Relaxed structures: F-43m TiCoSb(110) on Fd-3m Ge(110)

3 cells of TiCoSb(110) on 3 of Ge(110), with [1-1-2] along [1-1-2]; the film is strained by −3.1% and −3.1% in the plane and +2.3% along its normal. The learned potential PET-MAD placed the film on the substrate, for up to three pairs of terminations. DFT then relaxed up to 6 Å on each side of the interface, with the rest of the substrate held and the rest of the film rigid, and the same atoms of each slab alone.

The interface (33 Co, 66 Ge, 6 H, 33 Sb and 33 Ti atoms), relaxed in r2SCAN+rVV10:
171
Lattice="4.0008 5.658 0 -8.0016 5.658 0 0 0 60.48" pbc="T T F"
H 0.011 1.942 7.91
H -6 5.136 7.906
H -1.999 5.136 7.906
H 2.002 5.136 7.906
H -3.99 7.6 7.91
H 0.011 7.6 7.91
Ge -3.997 2.852 9.152
Ge 0.004 2.852 9.152
Ge -1.997 4.229 9.152
Ge 2.004 4.229 9.152
Ge -3.997 8.509 9.152
Ge -1.997 9.887 9.152
Ge 0.004 1.418 11.123
Ge -5.998 5.659 11.123
Ge -1.997 5.659 11.123
Ge 2.004 5.659 11.123
Ge -3.997 7.076 11.123
Ge 0.004 7.076 11.123
Ge -3.999 2.829 13.126
Ge 0.002 2.829 13.126
Ge -5.999 4.246 13.125
Ge -1.998 4.246 13.125
Ge 2.003 4.246 13.125
Ge -3.999 8.487 13.126
Ge 0 1.415 15.126
Ge -6.001 5.658 15.126
Ge -2 5.658 15.126
Ge 2 5.658 15.126
Ge -4.001 7.072 15.126
Ge 0 7.072 15.126
Ge -4.001 2.829 17.127
Ge 0 2.829 17.127
Ge -6.001 4.244 17.127
Ge -2 4.244 17.127
Ge 2 4.244 17.127
Ge -4.001 8.487 17.127
Ge 0 1.415 19.127
Ge -6.001 5.658 19.127
Ge -2 5.658 19.127
Ge 2 5.658 19.127
Ge -4.001 7.072 19.127
Ge 0 7.072 19.127
Ge -4.001 2.829 21.127
Ge 0 2.829 21.127
Ge -6.001 4.244 21.127
Ge -2 4.244 21.127
Ge 2 4.244 21.127
Ge -4.001 8.487 21.127
Ge 0 1.415 23.128
Ge -6.001 5.658 23.128
Ge -2 5.658 23.128
Ge 2 5.658 23.128
Ge -4.001 7.072 23.128
Ge 0 7.072 23.128
Ge 0.017 2.869 25.104
Ge -2.015 4.225 25.139
Ge 2.025 4.262 25.11
Ge -4.008 8.469 25.123
Ge -2.017 9.889 25.116
Ge -0.023 8.462 25.151
Ge 2.072 5.746 27.033
Ge 0.029 1.514 27.113
Ge -6.076 5.647 27.106
Ge -4.03 6.995 27.083
Ge -0.001 7.009 27.148
Ge -2.03 5.585 27.183
Ge -2.166 9.689 28.945
Ge -3.971 2.954 28.987
Ge 0.139 3.088 29.014
Ge 2.218 4.577 29.125
Ge -4.163 8.174 29.186
Ge -1.938 4.405 29.367
Co -3.249 3.504 31.233
Sb -0.039 6.729 31.171
Ti -1.338 2.054 31.27
Sb -5.281 5.039 31.3
Co 2.083 5.412 31.323
Ti -3.957 9.711 31.288
Ti -2.625 5.989 31.36
Co -4.534 7.393 31.366
Sb 1.355 2.997 31.465
Ti -0.619 8.702 33.346
Co -0.005 2.587 33.446
Sb -2.005 4.004 33.394
Ti 0.668 4.978 33.43
Sb 3.336 5.877 33.425
Co -1.293 6.385 33.423
Co -2.6 10.167 33.398
Ti -5.964 6.815 33.463
Sb -3.319 7.812 33.464
Ti -1.318 2.123 35.536
Sb 1.327 3.062 35.537
Co -3.282 3.548 35.517
Sb -5.325 4.929 35.532
Co 2.042 5.431 35.536
Ti -2.644 5.89 35.535
Sb -0.002 6.84 35.535
Co -4.63 7.317 35.546
Ti -3.979 9.677 35.547
Co 0.045 2.603 37.649
Sb -2.002 4.001 37.647
Ti 0.682 4.952 37.648
Sb 3.333 5.887 37.647
Co -1.289 6.375 37.649
Ti -5.986 6.838 37.648
Sb -3.335 7.773 37.647
Ti -0.651 8.724 37.648
Co -2.623 10.147 37.649
Ti -1.318 2.123 39.761
Sb 1.332 3.058 39.76
Co -3.289 3.546 39.761
Sb -5.336 4.944 39.76
Co 2.045 5.432 39.761
Ti -2.652 5.895 39.761
Sb -0.001 6.83 39.76
Co -4.623 7.318 39.761
Ti -3.985 9.667 39.761
Co 0.045 2.603 41.874
Sb -2.002 4.001 41.872
Ti 0.682 4.952 41.873
Sb 3.333 5.887 41.872
Co -1.289 6.375 41.874
Ti -5.986 6.838 41.873
Sb -3.335 7.773 41.872
Ti -0.651 8.724 41.873
Co -2.623 10.147 41.874
Ti -1.318 2.123 43.986
Sb 1.332 3.058 43.985
Co -3.289 3.546 43.986
Sb -5.336 4.944 43.985
Co 2.045 5.432 43.986
Ti -2.652 5.895 43.986
Sb -0.001 6.83 43.985
Co -4.623 7.318 43.986
Ti -3.985 9.667 43.986
Co 0.045 2.603 46.098
Sb -2.002 4.001 46.097
Ti 0.682 4.952 46.098
Sb 3.333 5.887 46.097
Co -1.289 6.375 46.098
Ti -5.986 6.838 46.098
Sb -3.335 7.773 46.097
Ti -0.651 8.724 46.098
Co -2.623 10.147 46.098
Ti -1.322 2.121 48.177
Sb 1.324 3.056 48.217
Co -3.301 3.542 48.166
Sb -5.344 4.942 48.217
Co 2.033 5.428 48.166
Ti -2.656 5.893 48.177
Sb -0.009 6.828 48.217
Co -4.635 7.314 48.166
Ti -3.99 9.665 48.177
Sb -2.009 4 50.248
Sb 3.326 5.886 50.248
Sb -3.342 7.772 50.248
Co 0.002 2.59 50.295
Co -1.331 6.362 50.295
Co -2.665 10.133 50.295
Ti 0.673 4.948 50.372
Ti -5.995 6.834 50.372
Ti -0.66 8.72 50.372
Co -3.374 3.515 52.238
Co 1.96 5.401 52.238
Co -4.708 7.287 52.238
Ti -1.401 2.096 52.276
Ti -2.735 5.868 52.276
Ti -4.068 9.64 52.276
Sb 1.213 3.015 52.595
Sb -5.455 4.901 52.595
Sb -0.121 6.787 52.595

The strained slab of F-43m TiCoSb(110) alone (33 Co, 33 Sb and 33 Ti atoms), relaxed in r2SCAN+rVV10:
99
Lattice="4.0008 5.658 0 -8.0016 5.658 0 0 0 34.56" pbc="T T F"
Sb 1.159 2.993 6.467
Sb -5.509 4.88 6.467
Sb -0.174 6.766 6.468
Ti -1.45 2.07 6.875
Co -3.381 3.51 6.902
Co 1.954 5.396 6.902
Ti -2.783 5.842 6.875
Co -4.714 7.282 6.902
Ti -4.117 9.613 6.875
Co 0.016 2.592 8.806
Ti 0.723 4.962 8.762
Co -1.318 6.364 8.806
Ti -5.945 6.848 8.762
Ti -0.611 8.734 8.762
Co -2.651 10.136 8.806
Sb -1.971 4.009 8.889
Sb 3.363 5.895 8.889
Sb -3.305 7.781 8.889
Sb 1.33 3.056 10.923
Sb -5.338 4.941 10.923
Sb -0.004 6.827 10.923
Ti -1.314 2.119 10.96
Co -3.287 3.545 10.959
Co 2.047 5.431 10.959
Ti -2.648 5.891 10.96
Co -4.621 7.317 10.959
Ti -3.982 9.663 10.96
Co 0.051 2.602 13.057
Sb -1.996 4 13.056
Ti 0.689 4.951 13.057
Sb 3.339 5.886 13.056
Co -1.283 6.374 13.057
Ti -5.979 6.837 13.057
Sb -3.329 7.772 13.056
Ti -0.645 8.723 13.057
Co -2.617 10.146 13.057
Ti -1.312 2.122 15.169
Sb 1.338 3.057 15.168
Co -3.283 3.545 15.169
Sb -5.33 4.943 15.168
Co 2.051 5.431 15.169
Ti -2.646 5.894 15.169
Sb 0.005 6.829 15.168
Co -4.617 7.317 15.169
Ti -3.979 9.666 15.169
Co 0.051 2.602 17.282
Sb -1.996 4 17.28
Ti 0.689 4.951 17.281
Sb 3.339 5.886 17.28
Co -1.283 6.374 17.282
Ti -5.979 6.837 17.281
Sb -3.329 7.772 17.28
Ti -0.645 8.723 17.281
Co -2.617 10.146 17.282
Ti -1.312 2.122 19.394
Sb 1.338 3.057 19.393
Co -3.283 3.545 19.394
Sb -5.33 4.943 19.393
Co 2.051 5.431 19.394
Ti -2.646 5.894 19.394
Sb 0.005 6.829 19.393
Co -4.617 7.317 19.394
Ti -3.979 9.666 19.394
Co 0.051 2.602 21.507
Sb -1.996 4 21.505
Ti 0.689 4.951 21.506
Sb 3.339 5.886 21.505
Co -1.283 6.374 21.507
Ti -5.979 6.837 21.506
Sb -3.329 7.772 21.505
Ti -0.645 8.723 21.506
Co -2.617 10.146 21.507
Ti -1.316 2.12 23.585
Sb 1.33 3.055 23.625
Co -3.296 3.541 23.574
Sb -5.338 4.941 23.625
Co 2.039 5.427 23.574
Ti -2.65 5.892 23.585
Sb -0.003 6.827 23.625
Co -4.629 7.313 23.574
Ti -3.984 9.664 23.585
Co 0.008 2.588 25.703
Sb -2.003 3.999 25.657
Sb 3.332 5.885 25.657
Co -1.325 6.361 25.703
Sb -3.336 7.771 25.657
Co -2.659 10.133 25.703
Ti 0.68 4.947 25.781
Ti -5.989 6.833 25.781
Ti -0.654 8.719 25.781
Co -3.368 3.514 27.647
Co 1.966 5.4 27.647
Co -4.702 7.286 27.647
Ti -1.395 2.095 27.685
Ti -2.728 5.867 27.685
Ti -4.062 9.639 27.685
Sb 1.219 3.014 28.003
Sb -5.449 4.899 28.003
Sb -0.115 6.786 28.003
